Relaxed structures: Pm-3m KTaO3(110) on Fm-3m HfO2(110)

3 cells of KTaO3(110) on 4 of HfO2(110), with [1-11] along [1-10]; the film is strained by +3.3% and +3.3% in the plane and −2.0% along its normal. The learned potential PET-MAD placed the film on the substrate, for up to three pairs of terminations. DFT then relaxed up to 6 Å on each side of the interface, with the rest of the substrate held and the rest of the film rigid, and the same atoms of each slab alone.

The interface (44 Hf, 21 K, 151 O and 21 Ta atoms), relaxed in r2SCAN+rVV10:
237
Lattice="7.1247 0 0 0 10.0759 0 0 0 53.76" pbc="T T F"
O 1.782 1.212 7.413
O 5.344 1.212 7.413
O 1.782 3.824 7.411
O 5.344 3.824 7.411
O 1.782 6.25 7.413
O 5.344 6.25 7.413
O 1.782 8.862 7.411
O 5.344 8.862 7.411
Hf 0.001 5.034 7.668
Hf 3.563 5.034 7.668
Hf 0.001 10.072 7.668
Hf 3.563 10.072 7.668
Hf 1.783 2.517 9.066
Hf 5.345 2.517 9.066
Hf 1.783 7.554 9.066
Hf 5.345 7.554 9.066
O 0.001 1.262 9.238
O 3.563 1.262 9.238
O 0.002 3.763 9.237
O 3.564 3.763 9.237
O 0.001 6.3 9.238
O 3.563 6.3 9.238
O 0.002 8.801 9.237
O 3.564 8.801 9.237
O 1.782 1.262 11.018
O 5.344 1.262 11.018
O 1.782 3.783 11.018
O 5.344 3.783 11.018
O 1.782 6.3 11.018
O 5.344 6.3 11.018
O 1.782 8.821 11.018
O 5.344 8.821 11.018
Hf 3.561 0 11.09
Hf 7.124 0 11.09
Hf 3.561 5.038 11.09
Hf 7.124 5.038 11.09
O 0 1.259 12.803
O 3.562 1.259 12.803
Hf 1.781 2.519 12.803
Hf 5.343 2.519 12.803
O 0 3.779 12.803
O 3.562 3.779 12.803
O 0 6.297 12.803
O 3.562 6.297 12.803
Hf 1.781 7.557 12.803
Hf 5.343 7.557 12.803
O 0 8.816 12.803
O 3.562 8.816 12.803
Hf 0 0 14.585
Hf 3.562 0 14.585
O 1.781 1.259 14.585
O 5.343 1.259 14.585
O 1.781 3.779 14.585
O 5.343 3.779 14.585
Hf 0 5.038 14.585
Hf 3.562 5.038 14.585
O 1.781 6.297 14.585
O 5.343 6.297 14.585
O 1.781 8.816 14.585
O 5.343 8.816 14.585
O 0 1.259 16.366
O 3.562 1.259 16.366
Hf 1.781 2.519 16.366
Hf 5.343 2.519 16.366
O 0 3.779 16.366
O 3.562 3.779 16.366
O 0 6.297 16.366
O 3.562 6.297 16.366
Hf 1.781 7.557 16.366
Hf 5.343 7.557 16.366
O 0 8.816 16.366
O 3.562 8.816 16.366
Hf 0 0 18.147
Hf 3.562 0 18.147
O 1.781 1.259 18.147
O 5.343 1.259 18.147
O 1.781 3.779 18.147
O 5.343 3.779 18.147
Hf 0 5.038 18.147
Hf 3.562 5.038 18.147
O 1.781 6.297 18.147
O 5.343 6.297 18.147
O 1.781 8.816 18.147
O 5.343 8.816 18.147
O 0 1.259 19.928
O 3.562 1.259 19.928
Hf 1.781 2.519 19.928
Hf 5.343 2.519 19.928
O 0 3.779 19.928
O 3.562 3.779 19.928
O 0 6.297 19.928
O 3.562 6.297 19.928
Hf 1.781 7.557 19.928
Hf 5.343 7.557 19.928
O 0 8.816 19.928
O 3.562 8.816 19.928
O 5.327 4.033 21.506
O 5.321 9.058 21.511
Hf 3.618 0.041 21.635
Hf 7.095 0.017 21.677
O 1.72 1.415 21.69
Hf 7.11 5.012 21.722
Hf 3.577 5.057 21.726
O 1.756 6.436 21.681
O 5.418 1.454 21.776
O 1.812 3.925 21.819
O 1.839 8.964 21.786
O 5.354 6.479 21.943
O 6.997 8.671 23.339
O 3.516 1.1 23.402
O 6.957 3.619 23.422
Hf 1.776 7.63 23.407
O 3.765 3.578 23.489
O 0.09 1.115 23.602
Hf 1.813 2.428 23.574
O 3.719 8.627 23.559
Hf 5.36 2.269 23.713
O 3.281 6.121 23.763
O 0.228 6.184 23.784
Hf 5.408 7.412 23.881
O 1.773 3.948 25.035
O 5.22 0.964 25.242
Hf 3.728 4.692 25.213
Hf 7.055 4.792 25.231
O 1.649 8.646 25.203
Hf 3.485 9.906 25.16
Hf 0.007 9.961 25.227
O 2.001 1.203 25.318
O 5.305 6.015 25.372
O 5.449 3.532 25.537
O 5.663 8.59 25.559
O 0.676 5.607 27.003
O 0.119 0.717 27.124
O 3.353 9.3 27.122
O 3.216 4.466 27.185
K 2.942 1.877 27.931
K 0.669 8.316 28.058
K 5.489 5.129 28.346
O 0.577 3.252 28.435
Ta 1.951 5.217 28.373
O 2.959 6.831 28.499
Ta 6.698 1.669 28.622
Ta 4.129 8.648 28.663
O 5.299 0.045 28.752
O 5.25 2.605 29.678
O 5.448 7.517 29.669
O 0.622 5.946 29.826
O 0.645 0.861 29.9
O 2.942 4.208 29.86
O 2.915 9.249 29.921
Ta 4.229 3.516 31.142
Ta 6.66 6.862 31.147
O 2.971 1.673 31.246
K 0.654 3.508 31.205
O 5.336 5.046 31.181
K 3.011 6.747 31.244
O 0.58 8.431 31.222
K 5.399 0.092 31.326
Ta 1.876 0.159 31.324
O 5.407 2.538 32.547
O 5.314 7.642 32.543
O 0.623 0.877 32.622
O 2.992 4.245 32.597
O 0.609 5.936 32.589
O 2.967 9.294 32.63
O 5.372 0.059 33.975
K 2.997 1.736 33.974
Ta 6.559 1.738 33.975
O 0.622 3.417 33.975
Ta 1.809 5.096 33.975
K 5.372 5.095 33.974
O 2.997 6.776 33.975
K 0.622 8.454 33.974
Ta 4.184 8.455 33.975
O 0.623 0.896 35.352
O 5.372 2.575 35.357
O 2.997 4.254 35.352
O 0.622 5.934 35.357
O 5.372 7.613 35.352
O 2.997 9.292 35.357
Ta 1.809 0.059 36.734
K 5.372 0.057 36.734
O 2.997 1.738 36.734
K 0.622 3.416 36.734
Ta 4.184 3.417 36.734
O 5.372 5.097 36.734
K 2.997 6.774 36.734
Ta 6.559 6.776 36.734
O 0.622 8.455 36.734
O 0.622 0.896 38.117
O 5.372 2.575 38.111
O 2.997 4.254 38.117
O 0.623 5.934 38.111
O 5.372 7.613 38.117
O 2.997 9.292 38.111
O 5.372 0.059 39.493
K 2.997 1.736 39.493
Ta 6.559 1.738 39.493
O 0.622 3.417 39.493
Ta 1.809 5.096 39.493
K 5.372 5.095 39.493
O 2.997 6.776 39.493
K 0.622 8.454 39.493
Ta 4.184 8.455 39.493
O 0.623 0.896 40.871
O 5.372 2.575 40.876
O 2.997 4.254 40.871
O 0.622 5.934 40.876
O 5.372 7.613 40.871
O 2.997 9.292 40.876
K 5.404 0.092 42.187
O 2.974 1.696 42.238
K 0.654 3.451 42.187
O 5.349 5.055 42.238
K 3.029 6.809 42.187
O 0.599 8.414 42.238
Ta 1.918 0.147 42.263
Ta 4.293 3.505 42.263
Ta 6.668 6.864 42.263
O 0.523 0.963 43.517
O 2.898 4.321 43.517
O 5.273 7.68 43.517
O 5.088 2.712 43.825
O 0.339 6.07 43.825
O 2.713 9.429 43.825
Ta 6.656 1.79 44.85
Ta 1.906 5.149 44.85
Ta 4.281 8.508 44.85
O 5.174 0.15 44.88
O 0.424 3.509 44.88
O 2.799 6.867 44.88
K 2.873 1.888 45.498
K 5.248 5.247 45.498
K 0.499 8.605 45.498
O 0.255 1.115 46.333
O 2.63 4.473 46.333
O 5.005 7.832 46.333

The strained slab of Pm-3m KTaO3(110) alone (21 K, 63 O and 21 Ta atoms), relaxed in r2SCAN+rVV10:
105
Lattice="7.1247 0 0 0 10.0759 0 0 0 33.6" pbc="T T F"
O 0.155 1.169 7.202
O 2.532 4.527 7.202
O 4.903 7.887 7.201
K 2.804 1.917 8.027
K 5.179 5.276 8.027
K 0.429 8.634 8.027
O 5.131 0.173 8.704
Ta 6.594 1.811 8.712
O 0.381 3.531 8.703
Ta 1.844 5.169 8.712
O 2.756 6.889 8.703
Ta 4.218 8.529 8.712
O 5.011 2.767 9.658
O 0.261 6.125 9.658
O 2.636 9.485 9.658
O 0.473 0.985 10.038
O 2.848 4.343 10.039
O 5.223 7.702 10.037
Ta 1.881 0.158 11.26
O 2.932 1.718 11.296
Ta 4.256 3.516 11.26
O 5.306 5.077 11.296
Ta 6.631 6.875 11.26
O 0.556 8.436 11.296
K 5.38 0.095 11.361
K 0.63 3.453 11.361
K 3.005 6.812 11.361
O 5.37 2.567 12.589
O 0.62 5.926 12.589
O 2.995 9.284 12.589
O 0.587 0.905 12.683
O 2.962 4.263 12.683
O 5.337 7.622 12.683
O 5.368 0.062 14.036
K 2.993 1.739 14.036
Ta 6.556 1.741 14.036
O 0.618 3.42 14.036
Ta 1.806 5.099 14.036
K 5.368 5.098 14.036
O 2.993 6.779 14.036
K 0.618 8.457 14.036
Ta 4.181 8.458 14.036
O 0.619 0.899 15.414
O 5.368 2.578 15.419
O 2.994 4.257 15.414
O 0.619 5.936 15.419
O 5.369 7.616 15.414
O 2.993 9.295 15.419
Ta 1.806 0.061 16.796
K 5.368 0.06 16.795
O 2.993 1.741 16.796
K 0.618 3.419 16.795
Ta 4.181 3.42 16.796
O 5.368 5.099 16.796
K 2.993 6.777 16.795
Ta 6.556 6.779 16.796
O 0.618 8.458 16.796
O 0.619 0.898 18.178
O 5.369 2.578 18.173
O 2.993 4.257 18.178
O 0.619 5.936 18.173
O 5.368 7.616 18.178
O 2.994 9.295 18.173
O 5.368 0.062 19.555
K 2.993 1.739 19.555
Ta 6.556 1.741 19.555
O 0.618 3.42 19.555
Ta 1.806 5.099 19.555
K 5.368 5.098 19.555
O 2.993 6.779 19.555
K 0.618 8.457 19.555
Ta 4.181 8.458 19.555
O 0.619 0.899 20.932
O 5.368 2.578 20.937
O 2.994 4.257 20.932
O 0.619 5.936 20.937
O 5.369 7.616 20.932
O 2.993 9.295 20.937
K 5.4 0.095 22.249
K 0.65 3.453 22.249
K 3.025 6.812 22.249
Ta 1.915 0.149 22.325
O 2.97 1.699 22.3
Ta 4.29 3.508 22.325
O 5.345 5.058 22.3
Ta 6.665 6.867 22.325
O 0.595 8.416 22.3
O 0.52 0.966 23.579
O 2.895 4.324 23.579
O 5.27 7.683 23.579
O 5.085 2.715 23.886
O 0.335 6.073 23.886
O 2.71 9.432 23.886
O 5.17 0.153 24.941
Ta 6.652 1.793 24.911
O 0.42 3.512 24.941
Ta 1.902 5.152 24.911
O 2.795 6.87 24.941
Ta 4.277 8.511 24.911
K 2.87 1.891 25.559
K 5.245 5.25 25.559
K 0.495 8.608 25.559
O 0.252 1.117 26.394
O 2.626 4.476 26.394
O 5.001 7.835 26.394
